Relaxed surfaces of Ba5Nb4O15 (P-3m1)

Miller indices refer to the conventional cell with roughly a = 5.8 Å, c = 11.8 Å. A slab's termination, or an adsorbate's site, needn't be the most stable one. Unless it was free, the lattice is the bulk crystal's, which may come from another functional.

A (10-10) slab (15 Ba, 12 Nb and 45 O atoms), relaxed in r2SCAN:
72
Lattice="5.811 0 0 0 11.8211 0 0 0 30.8973" pbc="T T F"
O 0.042 11.717 7.538
O 2.944 7.257 8.565
Ba 0.042 2.42 8.74
Ba 0.045 6.647 8.799
Nb 0.034 10.664 8.979
O 2.947 2.206 9.088
O 1.542 9.651 9.386
O 4.323 9.668 9.38
O 1.424 4.57 9.485
O 4.472 4.57 9.487
Nb 2.946 8.114 10.133
Nb 2.947 3.777 10.194
O 0.038 0.1 10.373
Ba 2.943 0.129 10.566
O 1.501 7.322 11.008
O 4.402 7.329 10.998
O 1.406 2.325 11.371
O 4.481 2.324 11.372
O 2.946 4.558 11.961
Ba 0.041 5.011 12.013
Ba 0.042 9.3 12.134
O 2.945 9.594 12.112
Nb 0.039 1.34 12.234
O 1.479 0.012 12.936
O 4.408 0.012 12.937
Ba 2.945 6.699 13.63
O 0.039 7.213 13.731
Ba 2.945 2.56 13.76
Nb 2.946 10.55 13.774
O 0.039 2.305 13.867
O 1.51 9.521 14.563
O 4.379 9.521 14.564
O 1.461 4.613 14.655
O 4.43 4.613 14.655
Ba 0.04 0 15.449
O 2.944 0 15.449
Nb 0.04 8.018 15.408
Nb 0.04 3.804 15.49
O 1.461 7.208 16.242
O 4.43 7.208 16.243
O 1.51 2.3 16.334
O 4.379 2.3 16.334
O 0.039 9.517 17.03
Nb 2.946 1.271 17.123
Ba 2.945 9.261 17.138
O 0.039 4.608 17.166
Ba 2.945 5.122 17.267
O 1.479 11.809 17.962
O 4.408 11.809 17.961
Nb 0.039 10.481 18.663
O 2.945 2.227 18.786
Ba 0.042 2.521 18.764
Ba 0.041 6.81 18.884
O 2.946 7.263 18.936
O 1.406 9.496 19.526
O 4.481 9.497 19.525
O 1.501 4.499 19.889
O 4.402 4.492 19.899
Ba 2.943 11.692 20.331
O 0.038 11.721 20.524
Nb 2.947 8.044 20.704
Nb 2.946 3.707 20.764
O 1.424 7.251 21.412
O 4.472 7.251 21.41
O 1.542 2.17 21.511
O 4.323 2.153 21.517
O 2.947 9.615 21.81
Nb 0.034 1.157 21.919
Ba 0.045 5.174 22.098
Ba 0.042 9.401 22.157
O 2.944 4.564 22.332
O 0.042 0.104 23.36

A (0001) slab (5 Ba, 4 Nb and 15 O atoms), relaxed in r2SCAN:
24
Lattice="5.811 0 0 -2.9055 5.0324 0 0 0 25.9464" pbc="T T F"
Ba 2.905 1.677 8.141
O 0 1.635 8.383
O -1.49 4.215 8.383
O 1.49 4.215 8.383
Nb 0 0 9.204
Ba 0 3.355 10.444
O 1.494 0.863 10.694
O 4.317 0.863 10.694
O 2.905 3.307 10.694
Nb 2.905 1.677 11.752
Ba 0 0 12.973
O 2.905 0 12.973
O -1.453 2.516 12.973
O 1.453 2.516 12.973
Nb 0 3.355 14.194
O 0 1.726 15.253
O -1.411 4.17 15.253
O 1.411 4.17 15.253
Ba 2.905 1.677 15.503
Nb 0 0 16.743
O 1.416 0.817 17.564
O 4.395 0.817 17.564
O 2.905 3.398 17.564
Ba 0 3.355 17.806

A (10-13) slab (20 Ba, 16 Nb and 60 O atoms), relaxed in r2SCAN:
96
Lattice="5.811 0 0 2.9055 19.1747 0 0 0 28.2099" pbc="T T F"
O 5.745 17.433 7.45
O 2.877 9.765 7.94
O 4.448 0.779 8.502
Ba 5.76 5.843 8.533
Nb 5.792 18.897 8.48
O 1.327 0.728 8.618
Ba 2.876 12.252 8.6
O 5.791 12.59 8.81
O 1.254 3.565 9.075
Nb 5.718 2.328 9.266
O 4.347 3.557 9.286
O 1.509 7.63 9.447
Ba 5.787 15.268 9.368
O 4.224 7.634 9.471
Nb 2.863 8.909 9.517
O 2.88 15.024 9.479
O 4.322 10.534 10.247
O 7.246 10.527 10.248
O 5.839 18.031 10.154
Ba 2.895 18.077 10.424
Nb 5.782 11.757 10.481
Ba 2.871 5.558 10.87
O 5.777 1.662 10.968
O 5.788 5.75 11.1
O 4.327 13.224 11.055
O 7.261 13.22 11.057
Nb 2.881 14.621 11.334
Ba 2.862 1.871 11.431
Ba 5.776 8.409 11.609
O 4.34 15.994 11.683
O 7.245 15.984 11.7
O 2.869 8.477 11.823
Nb 5.797 17.489 12.396
O 1.413 3.806 12.548
O 4.382 18.699 12.497
O 7.223 18.682 12.522
O 4.345 3.801 12.563
Ba 2.877 11.244 12.56
O 5.787 11.228 12.572
Nb 5.781 4.946 12.799
O 1.46 6.543 13.34
O 4.293 6.541 13.334
O 2.889 14.035 13.334
Ba 5.785 14.059 13.38
Nb 2.874 7.853 13.665
Ba 5.786 1.547 13.79
O 2.876 1.783 14.137
O 1.428 9.27 14.11
O 4.333 9.268 14.1
O 5.782 16.754 14.073
Ba 2.88 16.99 14.42
Nb 5.78 10.684 14.545
Ba 2.879 4.479 14.83
O 5.794 4.503 14.876
O 4.366 11.995 14.87
O 7.198 11.997 14.876
Nb 2.876 13.592 15.411
O 2.881 7.309 15.638
O 7.251 14.736 15.647
Ba 5.782 7.294 15.65
O 4.318 14.732 15.662
O 4.382 19.014 15.713
O 7.223 19.03 15.688
Nb 2.892 1.049 15.814
O 5.775 10.06 16.387
O 1.434 2.543 16.527
O 4.339 2.553 16.51
Ba 2.871 10.129 16.601
Ba 5.768 16.667 16.779
Nb 5.787 3.917 16.876
O 2.883 12.788 17.11
O 1.421 5.313 17.155
O 4.355 5.318 17.153
O 2.872 16.876 17.242
Ba 5.777 12.98 17.34
Nb 2.877 6.781 17.729
Ba 5.8 0.461 17.786
O 1.417 8.004 17.963
O 4.341 8.011 17.962
O 2.934 0.506 18.055
O 5.785 3.514 18.731
Nb 5.769 9.629 18.692
O 7.13 10.904 18.739
Ba 2.881 3.27 18.842
O 4.415 10.908 18.763
O 7.253 14.98 18.924
Nb 2.813 16.21 18.944
O 4.16 14.972 19.134
O 2.886 5.948 19.4
Ba 5.782 6.285 19.61
O 4.233 17.809 19.591
Ba 2.855 12.694 19.677
O 7.353 17.759 19.708
Nb 5.792 18.816 19.73
O 5.782 8.773 20.27
O 2.84 1.105 20.76

A (10-12) slab (15 Ba, 12 Nb and 45 O atoms), relaxed in r2SCAN:
72
Lattice="5.811 0 0 0 15.5255 0 0 0 27.2951" pbc="T T F"
O 2.856 13.867 7.544
O 4.441 1.008 8.042
O 1.299 1.011 8.071
Nb 2.869 0.018 8.194
O 1.388 3.834 8.29
O 4.321 3.835 8.292
Nb 5.759 2.739 8.457
Ba 2.848 5.886 8.954
O 5.779 6.811 9.374
Ba 5.768 9.413 9.662
O 2.869 9.551 9.695
Ba 2.863 12.301 9.808
O 5.774 12.16 9.99
O 2.878 15.095 10.034
Ba 5.773 15.194 10.241
O 5.756 2.379 10.258
Ba 2.857 2.746 10.553
O 1.398 5.04 11.131
O 4.322 5.045 11.127
Nb 5.766 6.205 11.135
O 1.419 7.879 11.505
O 4.318 7.881 11.505
Nb 2.864 9.16 11.559
O 1.409 10.649 11.814
O 4.331 10.65 11.813
Nb 5.769 12.12 11.911
O 1.417 13.465 11.981
O 4.317 13.462 11.984
O 1.445 0.732 12.186
O 4.295 0.724 12.196
Nb 2.866 15.08 12.334
Ba 5.768 3.006 12.901
O 2.864 3.325 13.167
Ba 2.863 6.072 13.261
O 5.772 6.119 13.355
O 2.869 9.001 13.648
Ba 5.77 9.001 13.648
O 5.772 11.882 13.94
Ba 2.863 11.929 14.034
O 2.864 14.676 14.129
Ba 5.768 14.996 14.394
Nb 2.866 2.921 14.962
O 1.445 1.744 15.109
O 4.295 1.752 15.099
O 1.417 4.536 15.314
O 4.317 4.539 15.311
Nb 5.769 5.881 15.384
O 1.409 7.352 15.482
O 4.331 7.352 15.482
Nb 2.864 8.842 15.736
O 1.419 10.123 15.79
O 4.318 10.12 15.79
Nb 5.766 11.796 16.161
O 1.398 12.961 16.164
O 4.322 12.956 16.168
Ba 2.857 15.256 16.742
O 5.756 0.097 17.037
Ba 5.773 2.807 17.054
O 2.878 2.906 17.261
O 5.774 5.842 17.306
Ba 2.863 5.7 17.487
O 2.869 8.45 17.6
Ba 5.768 8.588 17.633
O 5.779 11.19 17.921
Ba 2.848 12.115 18.341
Nb 5.759 15.262 18.838
O 1.388 14.167 19.005
O 4.321 14.166 19.003
Nb 2.869 2.457 19.101
O 1.299 1.465 19.225
O 4.441 1.468 19.253
O 2.856 4.134 19.751

A (11-20) slab (20 Ba, 16 Nb and 60 O atoms), relaxed in r2SCAN:
96
Lattice="10.0649 0 0 0 11.8211 0 0 0 27.4219" pbc="T T F"
O 6.251 4.544 7.953
O 4.203 7.609 8.022
O 0.826 9.19 8.301
O 2.451 11.789 8.296
O 9.168 2.722 8.374
O 3.502 4.155 8.855
O 9.708 0.069 9.249
O 6.5 2.019 9.168
Ba 1.682 2.335 9.171
Nb 5.286 3.721 9.187
Ba 2.005 6.81 9.221
O 6.816 7.399 9.345
Nb 1.713 10.429 9.315
Ba 8.307 5.201 9.384
Ba 8.481 9.439 9.385
Ba 4.856 11.774 9.423
Nb 8.433 1.459 9.452
Nb 5.078 8.022 9.523
O 3.283 9.458 9.674
O 9.447 7.305 10.591
O 5.804 9.62 10.629
O 0.806 4.495 10.662
O 5.908 4.565 10.713
O 7.375 11.794 10.714
O 4.122 2.231 10.769
O 4.266 7.002 10.816
O 2.436 0.026 10.991
O 9.068 2.24 11.022
O 0.73 9.711 11.005
Nb 0.081 8.101 12.119
O 8.259 9.502 12.137
Nb 3.324 1.276 12.191
Nb 0.023 3.788 12.195
O 8.45 4.649 12.203
O 1.711 7.247 12.185
Nb 6.717 10.638 12.21
O 4.931 0.002 12.268
Ba 10.061 0.022 12.32
O 1.64 2.306 12.272
Ba 6.657 2.499 12.334
Ba 3.425 4.977 12.308
Ba 6.743 6.82 12.397
Ba 3.357 9.383 12.369
O 9.232 7.271 13.528
O 7.496 0.017 13.552
O 4.143 2.393 13.619
O 0.869 4.648 13.601
O 5.859 9.501 13.566
O 9.175 2.393 13.803
O 5.901 4.648 13.821
O 2.463 0.017 13.87
O 4.199 7.271 13.894
O 0.826 9.501 13.856
Ba 1.711 6.82 15.025
Ba 5.028 0.022 15.102
Ba 1.625 2.499 15.088
Ba 8.458 4.977 15.114
Ba 8.39 9.383 15.052
O 9.963 0.002 15.154
Nb 8.357 1.276 15.231
O 6.672 2.306 15.15
Nb 5.055 3.788 15.227
O 3.418 4.649 15.219
O 6.744 7.247 15.237
Nb 1.684 10.638 15.212
Nb 5.113 8.101 15.303
O 3.227 9.502 15.285
O 7.468 0.026 16.431
O 4.036 2.24 16.4
O 5.763 9.711 16.417
O 9.299 7.002 16.606
O 9.155 2.231 16.653
O 0.876 4.565 16.709
O 2.342 11.794 16.708
O 5.838 4.495 16.76
O 4.415 7.305 16.831
O 0.771 9.62 16.793
O 8.315 9.458 17.748
Nb 0.046 8.022 17.899
Nb 3.401 1.459 17.969
Ba 3.274 5.201 18.038
Ba 3.448 9.439 18.037
Ba 9.888 11.774 17.999
O 1.784 7.399 18.077
Nb 6.746 10.429 18.107
O 4.676 0.069 18.172
Nb 0.254 3.721 18.235
Ba 7.038 6.81 18.201
O 1.468 2.019 18.254
Ba 6.714 2.335 18.251
O 8.535 4.155 18.567
O 4.136 2.722 19.048
O 5.859 9.19 19.121
O 7.484 11.789 19.126
O 9.235 7.609 19.4
O 1.218 4.544 19.469

A (01-13) slab (20 Ba, 16 Nb and 60 O atoms), relaxed in r2SCAN with the first 38 atoms held:
96
Lattice="5.811 0 0 -2.9055 19.1747 0 0 0 28.2099" pbc="T T F"
O 0 19.021 12.039
O 2.905 3.909 12.289
Nb 2.905 1.653 12.401
Ba 0 3.765 12.425
Ba 2.905 18.689 12.412
Nb 2.905 5.838 12.498
Ba 0 7.925 12.554
O 2.905 7.925 12.554
Nb 2.905 10.012 12.609
Ba 0 12.085 12.683
Nb 2.905 14.196 12.707
Ba 0 16.335 12.696
O 2.905 11.941 12.818
O 2.905 16.003 13.068
O 1.481 1.789 13.561
O 4.33 1.789 13.561
O 1.479 5.854 13.813
O 4.332 5.854 13.813
O -1.453 9.906 14.105
O 1.453 9.906 14.105
O -1.427 13.957 14.397
O 1.427 13.957 14.397
O -1.425 18.022 14.649
O 1.425 18.022 14.649
O 0 3.809 15.142
O 0 7.871 15.392
Ba 2.905 3.476 15.514
Nb 0 5.615 15.503
Ba 2.905 7.727 15.527
Nb 0 9.8 15.601
O 0 11.887 15.656
Ba 2.905 11.887 15.656
Nb 0 13.974 15.712
Ba 0 1.123 15.798
Ba 2.905 16.047 15.785
Nb 0 18.159 15.809
O 0 15.903 15.921
O 2.905 0.791 16.171
O -2.244 15.753 8.131
O 4.437 1.864 8.171
O 1.439 6.034 8.345
O 4.414 6.056 8.337
O -1.467 10.181 8.46
O 1.475 10.176 8.458
O -2.602 18.976 8.877
Ba 2.917 8.078 9.218
Ba 2.937 4.201 9.307
Nb 3.084 17.089 9.261
Ba 0.101 19.108 9.289
Ba -0.075 14.626 9.43
Nb -0.092 1.988 9.457
Nb 0.017 6.174 9.463
Nb 0.005 10.185 9.513
O 0.048 3.843 9.556
Ba 2.901 11.954 9.726
O 0.01 8.087 9.81
O 0.011 12.084 9.874
O 1.397 16.853 9.987
O 1.708 1.805 10.464
O -1.458 16.976 10.561
O 4.619 1.635 10.895
O 1.468 5.925 11.087
O 4.364 5.892 11.076
O -1.498 10.09 11.288
O 1.499 10.091 11.288
O -1.494 14.094 11.503
O 1.485 14.123 11.517
O 1.412 5.717 16.707
O 4.391 5.689 16.693
O -1.406 9.72 16.922
O 1.408 9.722 16.922
O -1.437 13.887 17.123
O 1.459 13.919 17.134
O 1.713 18.176 17.315
O 1.447 2.836 17.649
O -1.197 18.006 17.746
O 4.303 2.958 18.222
O 2.917 7.728 18.336
O 2.916 11.725 18.4
Ba -0.004 7.858 18.484
Nb 2.911 9.626 18.697
Nb 2.922 13.638 18.747
O 2.954 15.969 18.654
Ba 2.83 5.186 18.78
Nb 2.814 17.824 18.753
Ba 3.007 0.704 18.921
Nb 0.179 2.723 18.949
Ba 0.032 15.61 18.903
Ba 0.012 11.734 18.992
O 0.303 0.835 19.333
O 1.439 9.631 19.75
O -1.431 9.636 19.752
O -1.466 13.778 19.864
O 1.509 13.756 19.873
O 1.532 17.948 20.039
O 0.661 4.059 20.079

A (10-11) slab (30 Ba, 24 Nb and 90 O atoms), relaxed in r2SCAN:
144
Lattice="5.811 0 0 0 25.6955 0 0 0 29.691" pbc="T T F"
O 2.905 25.495 8.078
Ba 0 25.663 8.076
Ba 2.905 22.907 8.642
O 0 23.016 8.561
O 2.905 9.792 8.677
Ba 0 9.996 8.667
O 1.48 17.221 8.938
O 4.331 17.221 8.938
O 1.435 4.53 8.985
O 4.376 4.53 8.985
Ba 0 19.368 9.024
Ba 2.905 6.71 9.123
O 2.905 20.326 9.109
O 0 7.554 9.206
O 1.389 1.755 9.5
O 4.421 1.755 9.5
Nb 0 3.546 9.485
Nb 2.905 16.222 9.452
O 1.427 14.516 9.671
O 4.384 14.516 9.671
Nb 2.905 0.612 9.806
O 1.378 11.798 10.125
O 4.433 11.798 10.125
Nb 0 13.385 10.124
O 1.412 24.728 10.244
O 4.399 24.728 10.244
Nb 2.905 10.417 10.412
Nb 0 23.26 10.458
O 1.451 22.007 10.825
O 4.36 22.007 10.825
O 1.463 9.187 10.961
O 4.348 9.187 10.961
Nb 2.905 20.309 10.964
Nb 0 7.511 11.077
O 0 3.656 11.306
O 2.905 16.431 11.268
O 1.467 19.202 11.331
O 4.344 19.202 11.331
O 1.432 6.395 11.426
O 4.379 6.395 11.426
Ba 0 16.764 11.412
Ba 2.905 4.002 11.481
O 2.905 0.847 11.806
Ba 0 0.95 11.949
O 0 13.598 11.956
Ba 2.905 13.764 12.029
Ba 2.905 23.764 12.496
Ba 0 10.852 12.608
O 2.905 10.993 12.609
O 0 23.696 12.566
Ba 0 20.805 13.028
Ba 2.905 7.991 13.114
O 2.905 20.939 13.136
O 0 8.1 13.229
O 1.479 2.569 13.58
O 4.332 2.569 13.58
O 1.42 15.382 13.61
O 4.391 15.382 13.61
Ba 2.905 17.769 13.608
Ba 0 4.949 13.688
O 0 18.138 13.737
O 2.905 5.382 13.868
Nb 2.905 1.471 13.971
Nb 0 14.319 14.127
O 1.424 25.477 14.18
O 4.387 25.477 14.18
O 1.462 12.666 14.309
O 4.349 12.666 14.309
Nb 0 24.206 14.513
Nb 2.905 11.362 14.599
O 1.461 22.726 14.826
O 4.35 22.726 14.826
O 1.461 9.904 14.865
O 4.35 9.904 14.865
Nb 2.905 21.268 15.092
Nb 0 8.423 15.178
O 1.462 19.963 15.382
O 4.349 19.963 15.382
O 1.424 7.153 15.511
O 4.387 7.153 15.511
Nb 0 18.311 15.564
Nb 2.905 5.463 15.72
O 2.905 1.552 15.823
Ba 0 1.986 16.003
O 0 14.492 15.954
O 1.479 4.365 16.111
O 4.332 4.365 16.111
Ba 2.905 14.861 16.083
O 1.42 17.247 16.081
O 4.391 17.247 16.081
O 0 24.53 16.462
O 2.905 11.69 16.555
Ba 2.905 24.639 16.577
Ba 0 11.825 16.663
O 0 8.934 17.125
O 2.905 21.637 17.082
Ba 0 21.777 17.083
Ba 2.905 8.866 17.195
Ba 0 5.984 17.742
Ba 2.905 18.865 17.662
O 0 19.031 17.735
O 2.905 6.087 17.885
Ba 2.905 2.932 18.21
O 1.432 0.54 18.265
O 4.379 0.54 18.265
Ba 0 15.866 18.279
O 0 3.279 18.385
O 1.467 13.428 18.36
O 4.344 13.428 18.36
O 2.905 16.199 18.423
Nb 0 25.119 18.614
Nb 2.905 12.321 18.727
O 1.463 23.443 18.73
O 4.348 23.443 18.73
O 1.451 10.623 18.866
O 4.36 10.623 18.866
Nb 0 9.37 19.233
Nb 2.905 22.213 19.279
O 1.412 7.902 19.447
O 4.399 7.902 19.447
Nb 0 19.244 19.566
O 1.378 20.832 19.566
O 4.433 20.832 19.566
Nb 2.905 6.322 19.885
O 1.427 18.114 20.02
O 4.384 18.114 20.02
Nb 0 3.388 20.206
O 1.389 5.179 20.191
O 4.421 5.179 20.191
Nb 2.905 16.408 20.239
O 0 25.075 20.485
Ba 2.905 0.224 20.568
O 2.905 12.304 20.582
O 1.435 2.404 20.706
O 4.376 2.404 20.706
Ba 0 13.261 20.667
O 1.48 15.408 20.753
O 4.331 15.408 20.753
Ba 2.905 9.723 21.049
Ba 0 22.634 21.024
O 2.905 22.838 21.014
O 0 9.614 21.13
Ba 0 6.967 21.615
O 2.905 7.135 21.613

A (10-11) slab (15 Ba, 12 Nb and 45 O atoms), relaxed in r2SCAN with the first 24 atoms held:
72
Lattice="5.811 0 0 2.9055 12.8477 0 0 0 29.1123" pbc="T T F"
Ba 5.811 5.982 12.53
O 2.905 6.15 12.634
O 1.425 0.589 12.987
O 4.386 0.589 12.987
Ba 2.905 2.923 13.051
O 5.811 3.369 13.276
Nb 2.905 12.352 13.419
O 4.384 10.657 13.625
O 7.238 10.657 13.625
Nb 5.811 9.392 13.982
O 4.358 7.92 14.267
O 7.264 7.92 14.267
Nb 2.905 6.448 14.552
O 1.479 5.182 14.908
O 4.332 5.182 14.908
Nb 5.811 3.487 15.115
O 2.905 12.471 15.258
Ba 2.905 0.068 15.482
O 1.425 2.402 15.547
O 4.386 2.402 15.547
O 5.811 9.689 15.899
Ba 2.905 9.858 16.003
O 2.905 6.934 16.582
Ba 5.811 6.934 16.582
O 5.811 7.792 8.076
Ba 2.905 8.002 8.058
O 1.48 2.457 8.39
O 4.331 2.457 8.39
Ba 5.811 4.671 8.494
O 2.905 5.524 8.58
Nb 2.905 1.442 8.862
O 4.33 12.548 9.042
O 7.292 12.548 9.042
O 4.285 9.816 9.51
O 7.337 9.816 9.51
Nb 2.905 11.418 9.485
Nb 5.811 8.421 9.814
O 4.354 7.178 10.332
O 7.268 7.178 10.332
Nb 2.905 5.517 10.443
O 2.905 1.605 10.681
Ba 5.811 2.016 10.824
O 1.477 4.398 10.826
O 4.334 4.398 10.826
O 2.905 11.63 11.325
Ba 5.811 11.771 11.378
Ba 2.905 8.861 11.973
O 5.811 8.953 11.96
Ba 2.905 4.055 17.155
O 5.811 4.134 17.316
Ba 5.811 1.026 17.658
O 4.377 11.456 17.693
O 7.245 11.456 17.693
O 2.905 1.353 17.829
Nb 5.811 10.352 18.095
O 4.358 8.683 18.243
O 7.264 8.683 18.243
Nb 2.905 7.419 18.611
O 1.487 5.967 18.876
O 4.324 5.967 18.876
Nb 5.811 4.393 19.309
Nb 2.905 1.476 19.648
O 1.519 3.251 19.625
O 4.292 3.251 19.625
O 5.811 10.363 19.946
Ba 2.905 11.186 20.01
O 1.468 0.491 20.149
O 4.342 0.491 20.149
Ba 5.811 7.778 20.442
O 2.905 7.713 20.518
Ba 2.905 5.057 21.035
O 5.811 5.205 21.041
